Relaxed structures from a DFT study of these cases:
- the reaction O-H* + Ru(EtCp)2 → O-Ru(EtCp)* + EtCpH (Ru(EtCp)2 = bis(ethylcyclopentadienyl)ruthenium) at a full inhibitor layer of acetylacetone (enol) (bound by Hacac + OH* → C5H7O2* + H2O; 3.1 per nm²), less one molecule per cell, on amorphous Ta2O5 with 4.7 OH per nm²
- bis(ethylcyclopentadienyl)ruthenium adsorbed on a full inhibitor layer of acetylacetone (enol) (bound by Hacac + OH* → C5H7O2* + H2O; 3.1 per nm²), less one molecule per cell, on amorphous Ta2O5 with 4.7 OH per nm²
- the reaction [C5H7O2]* + Ru(EtCp)2 → EtCp* + [C5H7O2]Ru(EtCp)* (Ru(EtCp)2 = bis(ethylcyclopentadienyl)ruthenium) at a full inhibitor layer of acetylacetone (enol) (bound by Hacac + OH* → C5H7O2* + H2O; 3.1 per nm²), less one molecule per cell, on amorphous Ta2O5 with 4.7 OH per nm²
- the reaction O-H* + Ru(EtCp)2 → O-Ru(EtCp)* + EtCpH (Ru(EtCp)2 = bis(ethylcyclopentadienyl)ruthenium) at a full inhibitor layer of acetylacetone (enol) (bound by Hacac + OH* → C5H7O2* + H2O; 3.1 per nm²) on amorphous Ta2O5 with 4.7 OH per nm²
- the reaction [C5H7O2]* + Ru(EtCp)2 → EtCp* + [C5H7O2]Ru(EtCp)* (Ru(EtCp)2 = bis(ethylcyclopentadienyl)ruthenium) at a full inhibitor layer of acetylacetone (enol) (bound by Hacac + OH* → C5H7O2* + H2O; 3.1 per nm²) on amorphous Ta2O5 with 4.7 OH per nm²
- bis(ethylcyclopentadienyl)ruthenium adsorbed on a full inhibitor layer of acetylacetone (enol) (bound by Hacac + OH* → C5H7O2* + H2O; 3.1 per nm²) on amorphous Ta2O5 with 4.7 OH per nm²

They can include metastable forms and reference structures, such as a clean host or a free molecule. Learned potentials proposed many of the starting structures, and made any amorphous part.

A slab (C29H48O69RuTa24), relaxed in r2SCAN+rVV10 with the first 49 atoms held:
171
Lattice="11.1278 0 0 -0.443 11.4116 0 0 0 32.5" pbc="T T F"
H 3.724 9.519 6
H 2.882 7.387 6.176
O 2.842 9.295 6.318
O 2.924 6.495 6.567
H 0.595 9.244 6.573
H 1.854 0.684 7.546
O 0.745 9.534 7.479
H 6.773 5.905 7.679
O 9.882 7.999 7.74
O 7.698 6.181 7.752
O 4.599 10.291 7.785
O 2.536 0.328 8.125
O 4.84 5.154 8.054
Ta 2.679 9.712 8.248
Ta 3.183 6.081 8.387
O 7.596 0.341 8.471
O 9.711 10.951 8.577
H 5.228 4.593 8.747
O 1.61 5.16 8.701
O 10.525 2.332 8.774
O 10.202 5.142 8.752
Ta 9.133 6.652 8.841
O 3.209 7.957 8.753
Ta 5.841 0.005 9.033
O 1.934 2.64 8.963
Ta 10.502 9.309 9.037
O 4.866 1.625 9.154
Ta 9.224 1.087 9.33
Ta 0.371 3.85 9.551
O 7.918 2.576 9.663
O 1.227 9.525 9.707
Ta 3.028 1.444 9.814
O 8.508 8.423 9.819
O 3.427 10.754 9.916
O -0.254 7.551 10.129
O 3.652 5.793 10.381
O 8.093 5.995 10.474
O 5.946 4.169 10.618
O 5.814 10.594 10.649
Ta 7.89 4.029 10.814
O 9.86 3.814 10.904
O 9.649 0.663 11.041
O 5.704 8.032 10.97
O 10.435 9.963 11.014
O 1.763 1.004 11.234
O 3.557 2.826 11.165
O 1.224 3.877 11.188
Ta 7.494 7.897 11.373
O 2.809 8.551 11.393
Ta 4.335 4.607 11.545
Ta 0.82 8.452 11.553
Ta 4.327 9.599 11.622
Ta 0.227 0.005 12.226
O -0.066 2.023 12.521
O 7.74 9.345 12.523
O 7.987 3.514 12.572
O 1.397 6.781 12.561
Ta 1.956 2.677 12.699
O 1.004 9.981 12.702
O 3.723 11.069 12.682
O 10.354 8.039 12.764
O 9.972 5.409 12.945
O 5.37 5.515 12.885
Ta 10.022 3.562 12.971
O 2.946 4.57 12.981
O 7.74 6.778 13.008
O 4.783 8.823 13.353
O 3.611 2.237 13.604
O 1.601 0.872 13.692
O 9.756 11.086 13.728
O 0.769 3.903 13.796
Ta 1.757 5.758 14.048
Ta 9.685 6.946 14.079
O 6.805 11.347 14.176
Ta 3.438 0.455 14.317
Ta 6.542 5.867 14.306
Ta 8.247 10.155 14.252
O 9.324 3.129 14.7
O 2.981 7.009 14.802
O 8.738 8.407 14.92
O 0.159 6.449 14.992
O 2.934 9.959 15.017
O 6.41 4.153 15.15
Ta 4.123 8.533 15.081
O 8.375 5.676 15.224
O 5.66 7.065 15.332
O 5.04 0.748 15.371
O 2.441 4.389 15.745
O 5.655 9.621 15.883
O 2.533 1.209 16.038
Ta 8.097 3.777 15.977
H 0.121 10.679 15.96
Ta 6.739 0.303 16.067
O 8.057 10.656 16.194
H 9.793 1.095 16.324
O 7.528 2.019 16.396
C 3.199 4.165 16.733
H 3.992 6.156 16.714
H 7.497 7.703 16.656
H 1.202 8.215 16.665
H 5.926 9.203 16.708
H 1.854 6.63 16.95
C -0.32 10.989 16.898
C 10.52 0.881 17.099
C 3.031 1.625 17.144
H 0.096 1.729 17.113
O 9.758 4.054 17.189
H 10.014 7.096 17.249
O 3.816 8.441 17.221
C 4.005 5.278 17.336
C 3.35 2.942 17.432
C 1.614 7.568 17.444
H 5.035 4.948 17.471
C 7.985 7.933 17.587
O 7.256 4.504 17.763
H 3.058 11.043 17.755
O 6.266 0.004 17.871
C 9.325 7.626 17.889
Ru 9.123 9.835 17.925
H 0.915 4.845 17.987
C 2.846 8.185 18.024
C 0.042 10.474 18.148
C 3.276 0.596 18.208
H 0.858 7.39 18.202
H 3.609 5.53 18.326
H 3.903 3.058 18.358
C 10.009 4.445 18.384
H 0.794 9.733 18.36
C 9.918 0.601 18.473
H 5.362 10.783 18.458
H 8.729 2.345 18.641
C 7.403 8.643 18.688
H 2.363 0.486 18.801
H 0.631 3.347 18.83
C 0.315 4.395 18.777
H 6.382 8.981 18.785
H 4.084 0.887 18.875
C 7.672 4.864 18.917
C 10.346 11.118 19.132
H 7.924 0.916 19.161
C 8.892 1.425 19.195
C 9.59 8.163 19.194
C 9.019 4.858 19.271
C 2.862 8.445 19.39
H 6.116 6.181 19.49
H 0.504 4.878 19.734
H 10.524 8.1 19.736
C 8.388 8.776 19.699
O 4.792 9.805 19.733
C 6.619 5.292 19.883
H 2.003 8.076 19.94
H 5.864 4.507 19.962
C 3.797 9.191 20.161
H 10.387 10.927 20.194
H 9.303 5.176 20.263
C 9.251 1.752 20.643
H 10.212 2.271 20.711
H 7.029 5.516 20.865
H 7.509 10.237 20.949
H 8.489 2.396 21.088
C 8.146 9.355 21.054
H 9.316 0.853 21.257
H 9.091 9.678 21.5
H 6.499 8.047 21.563
C 3.502 9.283 21.647
H 2.654 9.956 21.807
C 7.461 8.349 21.98
H 8.074 7.454 22.111
H 3.23 8.313 22.067
H 4.367 9.688 22.167
H 7.285 8.786 22.965

A slab (C29H48O69RuTa24), relaxed in r2SCAN+rVV10 with the first 49 atoms held:
171
Lattice="11.1278 0 0 -0.443 11.4116 0 0 0 32.5" pbc="T T F"
H 3.724 9.519 6
H 2.882 7.387 6.176
O 2.842 9.295 6.318
O 2.924 6.495 6.567
H 0.595 9.244 6.573
H 1.854 0.684 7.546
O 0.745 9.534 7.479
H 6.773 5.905 7.679
O 9.882 7.999 7.74
O 7.698 6.181 7.752
O 4.599 10.291 7.785
O 2.536 0.328 8.125
O 4.84 5.154 8.054
Ta 2.679 9.712 8.248
Ta 3.183 6.081 8.387
O 7.596 0.341 8.471
O 9.711 10.951 8.577
H 5.228 4.593 8.747
O 1.61 5.16 8.701
O 10.525 2.332 8.774
O 10.202 5.142 8.752
Ta 9.133 6.652 8.841
O 3.209 7.957 8.753
Ta 5.841 0.005 9.033
O 1.934 2.64 8.963
Ta 10.502 9.309 9.037
O 4.866 1.625 9.154
Ta 9.224 1.087 9.33
Ta 0.371 3.85 9.551
O 7.918 2.576 9.663
O 1.227 9.525 9.707
Ta 3.028 1.444 9.814
O 8.508 8.423 9.819
O 3.427 10.754 9.916
O -0.254 7.551 10.129
O 3.652 5.793 10.381
O 8.093 5.995 10.474
O 5.946 4.169 10.618
O 5.814 10.594 10.649
Ta 7.89 4.029 10.814
O 9.86 3.814 10.904
O 9.649 0.663 11.041
O 5.704 8.032 10.97
O 10.435 9.963 11.014
O 1.763 1.004 11.234
O 3.557 2.826 11.165
O 1.224 3.877 11.188
Ta 7.494 7.897 11.373
O 2.809 8.551 11.393
Ta 4.339 4.608 11.55
Ta 0.811 8.45 11.565
Ta 4.319 9.611 11.635
Ta 0.231 0.011 12.213
O -0.072 2.028 12.526
O 7.803 9.376 12.48
O 7.978 3.516 12.568
O 1.359 6.793 12.554
Ta 1.954 2.688 12.696
O 1.006 9.991 12.698
O 3.723 11.092 12.674
O 10.33 8.07 12.819
O 9.957 5.436 12.95
O 5.395 5.473 12.91
Ta 10.019 3.578 12.971
O 2.937 4.583 12.966
O 7.72 6.825 13.036
O 4.808 8.851 13.368
O 3.618 2.244 13.579
O 1.599 0.882 13.702
O 9.754 11.101 13.708
O 0.753 3.916 13.775
Ta 1.761 5.764 14.048
Ta 9.687 6.936 14.125
Ta 8.3 10.077 14.204
Ta 3.418 0.47 14.315
Ta 6.551 5.87 14.338
O 6.725 11.084 14.265
O 9.309 3.181 14.689
O 2.99 7.013 14.756
O 0.161 6.454 15.017
O 8.74 8.425 15.023
O 2.974 9.998 14.986
Ta 4.138 8.527 15.099
O 6.404 4.168 15.226
O 8.39 5.663 15.215
O 5.638 7.062 15.343
O 5.025 0.778 15.41
O 2.356 4.417 15.656
H 10.691 1.807 15.944
O 2.575 1.329 16.018
Ta 8.073 3.74 16.03
Ta 6.678 0.266 16.081
O 5.57 9.613 16.131
O 8.209 10.875 16.148
O 7.446 2.006 16.306
H 10.33 4.401 16.632
H 1.04 8.028 16.62
C 10.703 2.221 16.941
C 2.574 4.283 16.896
H 8.779 10.937 16.928
H 1.084 9.734 17.027
C 3 1.772 17.141
O 3.535 8.355 17.07
H 5.541 9.279 17.05
C 10.363 3.545 17.315
C 1.22 8.726 17.439
C 2.989 3.103 17.543
H 1.428 5.936 17.543
H 5.539 6.136 17.541
H 3.156 6.23 17.45
C 2.407 5.498 17.747
H 3.266 11.234 17.664
O 7.671 4.576 17.771
O 6.446 0.038 17.948
C 2.626 8.614 17.935
H 0.671 0.667 17.981
C 0.053 1.546 18.076
C 3.44 0.755 18.155
H 0.494 8.57 18.236
H 9.29 9.449 18.429
C 5.914 5.944 18.549
H 5.764 10.649 18.455
H 3.252 3.243 18.584
C 6.649 4.651 18.588
H 4.29 1.116 18.733
C 10.639 3.704 18.697
H 2.615 0.558 18.848
H 2.5 5.291 18.811
H 9.99 5.717 18.843
H 6.604 6.762 18.772
O 5.285 9.127 19.036
O 8.156 2.203 19.146
C 0.02 2.477 19.184
H 5.088 5.972 19.258
C 2.944 8.793 19.275
C 9.338 10.027 19.343
C 6.311 3.636 19.446
Ru 9.627 0.729 19.511
C 10.472 4.966 19.477
H 0.402 10.49 19.578
C 7.063 2.45 19.706
H 0.333 5.369 19.731
C 4.262 9.004 19.756
H 2.129 8.853 19.984
H 7.208 9.997 20.014
C 10.522 10.551 19.96
H 0.569 2.388 20.112
H 5.432 3.797 20.055
C 8.223 10.318 20.198
H 6.658 0.512 20.472
H 8.654 4.484 20.561
C 6.537 1.547 20.783
C 9.677 4.796 20.773
H 5.493 1.757 21.015
C 4.451 9.151 21.248
C 10.134 11.225 21.162
H 9.642 5.733 21.333
C 8.713 11.051 21.317
H 10.133 4.034 21.409
H 4.74 10.182 21.472
H 1.245 0.852 21.619
H 5.279 8.513 21.564
H 7.136 1.697 21.686
H 3.557 8.904 21.819
C 0.377 0.442 22.146
H 8.132 11.408 22.154
H 11.005 1.283 22.637
H 0.929 10.01 22.711
C 0.408 10.84 23.191
H 10.69 10.425 23.743
H 1.089 11.303 23.907

A slab (C15H30O69Ta24), relaxed in r2SCAN+rVV10 with the first 49 atoms held:
138
Lattice="11.1278 0 0 -0.443 11.4116 0 0 0 30" pbc="T T F"
H 3.724 9.519 6
H 2.882 7.387 6.176
O 2.842 9.295 6.318
O 2.924 6.495 6.567
H 0.595 9.244 6.573
H 1.854 0.684 7.546
O 0.745 9.534 7.479
H 6.773 5.905 7.679
O 9.882 7.999 7.74
O 7.698 6.181 7.752
O 4.599 10.291 7.785
O 2.536 0.328 8.125
O 4.84 5.154 8.054
Ta 2.679 9.712 8.248
Ta 3.183 6.081 8.387
O 7.596 0.341 8.471
O 9.711 10.951 8.577
H 5.228 4.593 8.747
O 1.61 5.16 8.701
O 10.525 2.332 8.774
O 10.202 5.142 8.752
Ta 9.133 6.652 8.841
O 3.209 7.957 8.753
Ta 5.841 0.005 9.033
O 1.934 2.64 8.963
Ta 10.502 9.309 9.037
O 4.866 1.625 9.154
Ta 9.224 1.087 9.33
Ta 0.371 3.85 9.551
O 7.918 2.576 9.663
O 1.227 9.525 9.707
Ta 3.028 1.444 9.814
O 8.508 8.423 9.819
O 3.427 10.754 9.916
O -0.254 7.551 10.129
O 3.652 5.793 10.381
O 8.093 5.995 10.474
O 5.946 4.169 10.618
O 5.814 10.594 10.649
Ta 7.89 4.029 10.814
O 9.86 3.814 10.904
O 9.649 0.663 11.041
O 5.704 8.032 10.97
O 10.435 9.963 11.014
O 1.763 1.004 11.234
O 3.557 2.826 11.165
O 1.224 3.877 11.188
Ta 7.494 7.897 11.373
O 2.809 8.551 11.393
Ta 4.343 4.615 11.55
Ta 0.813 8.447 11.561
Ta 4.316 9.622 11.635
Ta 0.23 0.01 12.214
O -0.066 2.026 12.517
O 1.362 6.77 12.541
O 7.754 9.381 12.501
O 7.983 3.514 12.566
Ta 1.959 2.683 12.692
O 1 9.982 12.698
O 3.716 11.096 12.675
O 10.332 8.054 12.806
O 5.383 5.532 12.882
Ta 10.023 3.566 12.973
O 2.947 4.572 12.973
O 9.956 5.422 12.98
O 7.733 6.827 13.031
O 4.83 8.872 13.367
O 3.611 2.239 13.603
O 1.597 0.869 13.677
O 9.749 11.089 13.711
O 0.763 3.909 13.78
Ta 1.763 5.762 14.036
Ta 9.692 6.943 14.133
Ta 8.275 10.105 14.202
Ta 3.396 0.462 14.328
Ta 6.541 5.889 14.326
O 6.795 11.256 14.295
O 9.304 3.115 14.681
O 3.003 7.01 14.715
O 0.178 6.46 15.017
O 8.751 8.44 15.013
O 2.963 9.987 14.965
O 6.406 4.156 15.12
Ta 4.141 8.531 15.087
O 8.37 5.682 15.219
O 5.644 7.08 15.352
O 4.993 0.776 15.468
O 2.428 4.358 15.692
O 2.458 1.212 16.013
Ta 8.076 3.743 15.973
Ta 6.662 0.298 16.126
O 5.54 9.647 16.121
O 8.15 10.725 16.21
O 7.487 2.01 16.405
C 3.089 4.159 16.75
H 3.597 6.227 16.882
H 0.958 7.721 16.923
H 1.084 9.462 16.902
H 8.417 10.136 16.92
O 3.498 8.333 17.034
H 5.518 9.301 17.041
C 2.907 1.621 17.145
O 9.727 4.07 17.147
H 4.867 5.11 17.404
C 3.792 5.306 17.405
C 3.215 2.934 17.458
H 0.822 5.469 17.465
C 1.209 8.583 17.545
O 7.232 4.631 17.681
H 3.293 11.181 17.747
O 6.469 0.039 17.999
C 2.642 8.527 17.963
C 10.023 4.916 18.067
C 3.108 0.553 18.173
H 2.139 0.101 18.403
H 3.698 3.051 18.421
C 0.345 5.059 18.359
H 3.481 5.403 18.449
H 0.529 8.654 18.393
H 0.789 4.073 18.515
H 5.878 10.638 18.517
C 7.695 5.414 18.581
C 9.061 5.642 18.76
H 6.176 6.856 18.871
O 5.363 9.028 18.899
H 3.567 0.919 19.089
H 0.539 5.708 19.21
C 3.038 8.709 19.281
C 6.688 6.081 19.452
H 9.378 6.323 19.536
C 4.378 8.947 19.677
H 5.934 5.357 19.764
H 2.265 8.785 20.034
H 7.147 6.551 20.319
C 4.652 9.163 21.146
H 5.184 10.107 21.275
H 5.321 8.373 21.496
H 3.751 9.162 21.757

A slab (C15H30O69Ta24), relaxed in r2SCAN+rVV10 with the first 49 atoms held:
138
Lattice="11.1278 0 0 -0.443 11.4116 0 0 0 30" pbc="T T F"
H 3.724 9.519 6
H 2.882 7.387 6.176
O 2.842 9.295 6.318
O 2.924 6.495 6.567
H 0.595 9.244 6.573
H 1.854 0.684 7.546
O 0.745 9.534 7.479
H 6.773 5.905 7.679
O 9.882 7.999 7.74
O 7.698 6.181 7.752
O 4.599 10.291 7.785
O 2.536 0.328 8.125
O 4.84 5.154 8.054
Ta 2.679 9.712 8.248
Ta 3.183 6.081 8.387
O 7.596 0.341 8.471
O 9.711 10.951 8.577
H 5.228 4.593 8.747
O 1.61 5.16 8.701
O 10.525 2.332 8.774
O 10.202 5.142 8.752
Ta 9.133 6.652 8.841
O 3.209 7.957 8.753
Ta 5.841 0.005 9.033
O 1.934 2.64 8.963
Ta 10.502 9.309 9.037
O 4.866 1.625 9.154
Ta 9.224 1.087 9.33
Ta 0.371 3.85 9.551
O 7.918 2.576 9.663
O 1.227 9.525 9.707
Ta 3.028 1.444 9.814
O 8.508 8.423 9.819
O 3.427 10.754 9.916
O -0.254 7.551 10.129
O 3.652 5.793 10.381
O 8.093 5.995 10.474
O 5.946 4.169 10.618
O 5.814 10.594 10.649
Ta 7.89 4.029 10.814
O 9.86 3.814 10.904
O 9.649 0.663 11.041
O 5.704 8.032 10.97
O 10.435 9.963 11.014
O 1.763 1.004 11.234
O 3.557 2.826 11.165
O 1.224 3.877 11.188
Ta 7.494 7.897 11.373
O 2.809 8.551 11.393
Ta 4.343 4.617 11.55
Ta 0.812 8.447 11.563
Ta 4.319 9.614 11.637
Ta 0.234 0.009 12.212
O -0.065 2.024 12.522
O 1.361 6.778 12.547
O 7.755 9.383 12.496
O 7.983 3.507 12.564
Ta 1.961 2.686 12.694
O 1.003 9.983 12.698
O 3.724 11.095 12.678
O 10.327 8.055 12.807
O 5.377 5.547 12.874
Ta 10.02 3.564 12.975
O 2.944 4.576 12.971
O 9.947 5.421 12.982
O 7.728 6.83 13.03
O 4.82 8.861 13.371
O 3.621 2.243 13.595
O 1.606 0.872 13.684
O 9.758 11.088 13.712
O 0.759 3.913 13.776
Ta 1.758 5.762 14.042
Ta 9.686 6.943 14.133
Ta 8.282 10.105 14.196
Ta 3.411 0.468 14.323
Ta 6.533 5.892 14.323
O 6.808 11.262 14.286
O 9.306 3.126 14.687
O 2.99 7.011 14.741
O 0.171 6.464 15.02
O 8.746 8.439 15.012
O 2.966 9.994 14.972
O 6.398 4.148 15.087
Ta 4.134 8.527 15.098
O 8.356 5.688 15.221
O 5.627 7.064 15.366
O 5.006 0.773 15.464
O 2.411 4.362 15.663
O 2.496 1.262 16.015
Ta 8.056 3.746 15.965
Ta 6.675 0.294 16.118
O 5.564 9.639 16.102
O 8.164 10.727 16.203
O 7.491 2.006 16.396
C 2.979 4.22 16.784
H 1.152 9.593 16.888
H 8.426 10.133 16.91
H 0.958 7.861 16.964
H 5.56 9.289 17.02
C 2.929 1.678 17.146
H 4.456 5.707 17.097
O 3.522 8.375 17.055
O 9.651 4.097 17.187
H 2.813 6.278 17.239
C 3.173 3.004 17.481
C 3.464 5.449 17.481
H 0.666 5.57 17.478
C 1.244 8.732 17.56
O 7.131 4.608 17.653
H 3.353 11.254 17.745
O 6.487 0.027 17.991
C 2.676 8.632 17.979
C 9.904 4.959 18.109
C 3.161 0.617 18.175
H 2.202 0.151 18.418
C 0.219 5.169 18.39
H 0.568 8.854 18.405
H 3.598 3.135 18.468
H 5.91 10.621 18.506
H 0.706 4.208 18.573
H 3.534 5.321 18.559
C 7.552 5.368 18.588
C 8.909 5.637 18.798
H 6.018 6.78 18.918
O 5.415 9.02 18.914
H 3.622 0.993 19.086
H 0.393 5.852 19.219
C 3.077 8.821 19.294
C 6.512 5.971 19.466
H 9.191 6.321 19.585
H 5.755 5.222 19.699
C 4.427 8.996 19.691
H 2.307 8.944 20.044
H 6.936 6.385 20.378
C 4.708 9.219 21.158
H 5.188 10.192 21.282
H 5.425 8.468 21.496
H 3.816 9.173 21.78

A slab (C15H30O69Ta24), relaxed in r2SCAN+rVV10 with the first 49 atoms held:
138
Lattice="11.1278 0 0 -0.443 11.4116 0 0 0 30" pbc="T T F"
H 3.724 9.519 6
H 2.882 7.387 6.176
O 2.842 9.295 6.318
O 2.924 6.495 6.567
H 0.595 9.244 6.573
H 1.854 0.684 7.546
O 0.745 9.534 7.479
H 6.773 5.905 7.679
O 9.882 7.999 7.74
O 7.698 6.181 7.752
O 4.599 10.291 7.785
O 2.536 0.328 8.125
O 4.84 5.154 8.054
Ta 2.679 9.712 8.248
Ta 3.183 6.081 8.387
O 7.596 0.341 8.471
O 9.711 10.951 8.577
H 5.228 4.593 8.747
O 1.61 5.16 8.701
O 10.525 2.332 8.774
O 10.202 5.142 8.752
Ta 9.133 6.652 8.841
O 3.209 7.957 8.753
Ta 5.841 0.005 9.033
O 1.934 2.64 8.963
Ta 10.502 9.309 9.037
O 4.866 1.625 9.154
Ta 9.224 1.087 9.33
Ta 0.371 3.85 9.551
O 7.918 2.576 9.663
O 1.227 9.525 9.707
Ta 3.028 1.444 9.814
O 8.508 8.423 9.819
O 3.427 10.754 9.916
O -0.254 7.551 10.129
O 3.652 5.793 10.381
O 8.093 5.995 10.474
O 5.946 4.169 10.618
O 5.814 10.594 10.649
Ta 7.89 4.029 10.814
O 9.86 3.814 10.904
O 9.649 0.663 11.041
O 5.704 8.032 10.97
O 10.435 9.963 11.014
O 1.763 1.004 11.234
O 3.557 2.826 11.165
O 1.224 3.877 11.188
Ta 7.494 7.897 11.373
O 2.809 8.551 11.393
Ta 4.34 4.615 11.551
Ta 0.813 8.446 11.564
Ta 4.322 9.598 11.638
Ta 0.24 0.014 12.2
O -0.07 2.028 12.519
O 7.736 9.383 12.506
O 7.982 3.519 12.568
O 1.377 6.788 12.563
Ta 1.955 2.696 12.697
O 1.023 9.993 12.68
O 3.706 11.08 12.68
O 10.338 8.058 12.805
O 5.383 5.537 12.873
Ta 10.019 3.571 12.978
O 2.944 4.58 12.976
O 9.952 5.425 12.981
O 7.738 6.824 13.02
O 4.8 8.852 13.371
O 3.605 2.233 13.591
O 1.587 0.876 13.688
O 9.817 11.047 13.728
O 0.759 3.918 13.78
Ta 1.764 5.772 14.06
Ta 9.691 6.952 14.136
O 7.417 0.058 14.206
Ta 8.303 10.129 14.185
Ta 3.382 0.447 14.301
Ta 6.548 5.887 14.312
O 9.311 3.121 14.691
O 2.99 7.019 14.785
O 0.174 6.466 15.023
O 8.745 8.437 14.992
O 2.981 9.994 15.039
O 6.404 4.146 15.1
Ta 4.149 8.532 15.122
O 8.364 5.681 15.22
O 5.66 7.083 15.331
O 5.021 0.793 15.374
O 2.411 4.358 15.665
O 5.644 9.719 15.93
Ta 6.68 0.311 16.003
O 2.522 1.267 16.014
Ta 8.062 3.745 15.965
O 8.124 10.658 16.2
O 7.522 1.998 16.419
H 6.022 9.191 16.717
C 2.962 4.224 16.795
H 8.185 9.942 16.846
H 4.429 5.719 17.102
O 3.818 8.316 17.126
C 2.916 1.682 17.155
O 9.653 4.143 17.184
H 2.787 6.293 17.237
C 3.149 3.011 17.499
C 3.437 5.461 17.486
H 0.536 5.83 17.586
O 7.109 4.508 17.695
H 3.429 11.326 17.841
O 6.435 0.072 17.938
O 6.652 8.591 17.955
H 1.616 9.132 18.04
C 3.117 0.62 18.193
C 9.869 4.94 18.169
H 2.178 0.074 18.305
H 0.75 4.312 18.435
C 0.172 5.238 18.432
C 3.658 8.625 18.361
H 6.818 0.772 18.473
H 3.546 3.145 18.497
H 3.508 5.337 18.567
C 7.505 5.168 18.71
C 2.225 8.66 18.812
C 8.849 5.479 18.941
H 1.866 7.633 18.919
C 6.083 8.821 19.043
H 3.429 1.017 19.157
H 5.747 6.249 19.176
C 4.675 8.856 19.269
H 0.318 5.788 19.359
C 6.443 5.573 19.676
H 9.106 6.095 19.791
H 2.1 9.177 19.762
H 5.874 4.687 19.967
H 7.929 8.609 20.097
C 6.965 9.097 20.235
H 4.361 9.095 20.277
H 7.139 10.177 20.269
H 6.85 6.059 20.559
H 6.513 8.797 21.18

A slab (C29H48O69RuTa24), relaxed in r2SCAN+rVV10 with the first 49 atoms held:
171
Lattice="11.1278 0 0 -0.443 11.4116 0 0 0 32.5" pbc="T T F"
H 3.724 9.519 6
H 2.882 7.387 6.176
O 2.842 9.295 6.318
O 2.924 6.495 6.567
H 0.595 9.244 6.573
H 1.854 0.684 7.546
O 0.745 9.534 7.479
H 6.773 5.905 7.679
O 9.882 7.999 7.74
O 7.698 6.181 7.752
O 4.599 10.291 7.785
O 2.536 0.328 8.125
O 4.84 5.154 8.054
Ta 2.679 9.712 8.248
Ta 3.183 6.081 8.387
O 7.596 0.341 8.471
O 9.711 10.951 8.577
H 5.228 4.593 8.747
O 1.61 5.16 8.701
O 10.525 2.332 8.774
O 10.202 5.142 8.752
Ta 9.133 6.652 8.841
O 3.209 7.957 8.753
Ta 5.841 0.005 9.033
O 1.934 2.64 8.963
Ta 10.502 9.309 9.037
O 4.866 1.625 9.154
Ta 9.224 1.087 9.33
Ta 0.371 3.85 9.551
O 7.918 2.576 9.663
O 1.227 9.525 9.707
Ta 3.028 1.444 9.814
O 8.508 8.423 9.819
O 3.427 10.754 9.916
O -0.254 7.551 10.129
O 3.652 5.793 10.381
O 8.093 5.995 10.474
O 5.946 4.169 10.618
O 5.814 10.594 10.649
Ta 7.89 4.029 10.814
O 9.86 3.814 10.904
O 9.649 0.663 11.041
O 5.704 8.032 10.97
O 10.435 9.963 11.014
O 1.763 1.004 11.234
O 3.557 2.826 11.165
O 1.224 3.877 11.188
Ta 7.494 7.897 11.373
O 2.809 8.551 11.393
Ta 4.341 4.618 11.552
Ta 0.815 8.449 11.562
Ta 4.32 9.621 11.648
Ta 0.242 0.008 12.216
O -0.058 2.021 12.528
O 7.768 9.389 12.472
O 7.983 3.485 12.557
O 1.353 6.781 12.557
Ta 1.969 2.683 12.694
O 0.999 9.977 12.706
O 3.77 11.121 12.677
O 10.32 8.058 12.817
O 5.363 5.561 12.878
Ta 10.019 3.558 12.968
O 2.937 4.587 12.97
O 9.92 5.417 12.974
O 7.709 6.834 13.038
O 4.788 8.829 13.382
O 3.646 2.278 13.601
O 1.646 0.881 13.673
O 9.756 11.107 13.705
O 0.753 3.912 13.772
Ta 1.739 5.751 14.047
Ta 9.664 6.936 14.123
Ta 8.283 10.103 14.181
Ta 3.474 0.512 14.342
Ta 6.5 5.919 14.336
O 6.757 11.17 14.301
O 9.304 3.134 14.682
O 2.938 7.02 14.78
O 2.967 10.018 14.892
O 0.139 6.431 15.011
O 8.713 8.434 15.01
O 6.364 4.173 15.092
Ta 4.075 8.532 15.105
O 8.322 5.7 15.234
O 5.59 7.082 15.392
O 4.984 0.758 15.569
O 2.404 4.365 15.674
H 0.949 8.599 15.715
Ta 8.034 3.751 15.939
O 2.458 1.24 16.013
O 8.22 10.787 16.148
Ta 6.701 0.245 16.181
O 5.46 9.626 16.162
O 7.474 2.007 16.333
H 1.094 10.193 16.411
C 0.945 9.14 16.661
C 2.958 4.206 16.799
H 8.532 10.359 16.958
H 4.562 5.538 17.133
O 3.231 8.484 17.069
H -0.03 9.02 17.135
H 5.406 9.412 17.101
C 2.779 1.663 17.176
O 9.65 4.094 17.156
H 2.989 6.296 17.254
H 7.467 8.301 17.259
C 3.048 2.983 17.517
C 3.537 5.394 17.494
C 2.046 8.647 17.559
O 7.11 4.467 17.698
H 0.572 5.701 17.662
H 9.894 0.921 17.898
H 3.204 11.309 17.989
O 6.331 11.308 17.992
C 2.858 0.612 18.244
C 9.883 4.801 18.203
H 1.919 0.053 18.259
C 7.488 8.452 18.331
H 3.401 3.108 18.533
H 0.759 4.15 18.454
C 0.187 5.082 18.479
H 7.543 1.931 18.636
H 3.579 5.266 18.573
C 7.521 4.991 18.785
H 9.658 8.305 18.797
C 9.396 0.808 18.852
C 1.724 8.39 18.886
H 5.308 8.676 18.926
C 8.871 5.255 19.04
C 8.645 8.448 19.144
H 3.048 1.025 19.231
H 0.695 8.59 19.159
C 6.355 8.644 19.202
C 8.327 1.743 19.364
H 0.339 5.602 19.423
H 5.721 5.957 19.415
Ru 7.664 10.414 19.378
H 5.416 1.932 19.714
H 8.745 2.713 19.682
C 6.479 5.277 19.811
O 3.74 7.529 19.808
C 9.91 0.064 19.931
C 2.55 7.852 19.918
H 5.966 4.34 20.05
H 9.138 5.767 19.952
H 10.397 10.925 19.956
H 5.155 0.279 20.216
C 7.86 0.93 20.548
C 8.233 8.636 20.501
C 6.798 8.742 20.543
C 5.363 1.282 20.59
H 6.907 5.7 20.716
C 8.948 0.147 20.996
H 4.53 1.612 21.215
C 1.89 7.649 21.277
H 0.816 7.839 21.275
C 6.671 1.296 21.373
H 8.889 8.676 21.36
H 5.011 9.368 21.478
H 2.081 6.629 21.616
H 6.838 2.301 21.787
H 5.097 6.929 21.839
C 5.957 8.907 21.768
H 2.364 8.318 22
H 8.589 11.087 21.965
H 6.597 0.62 22.231
C 5.68 7.585 22.484
H 6.46 9.597 22.453
H 6.611 7.082 22.761
H 5.112 7.762 23.4
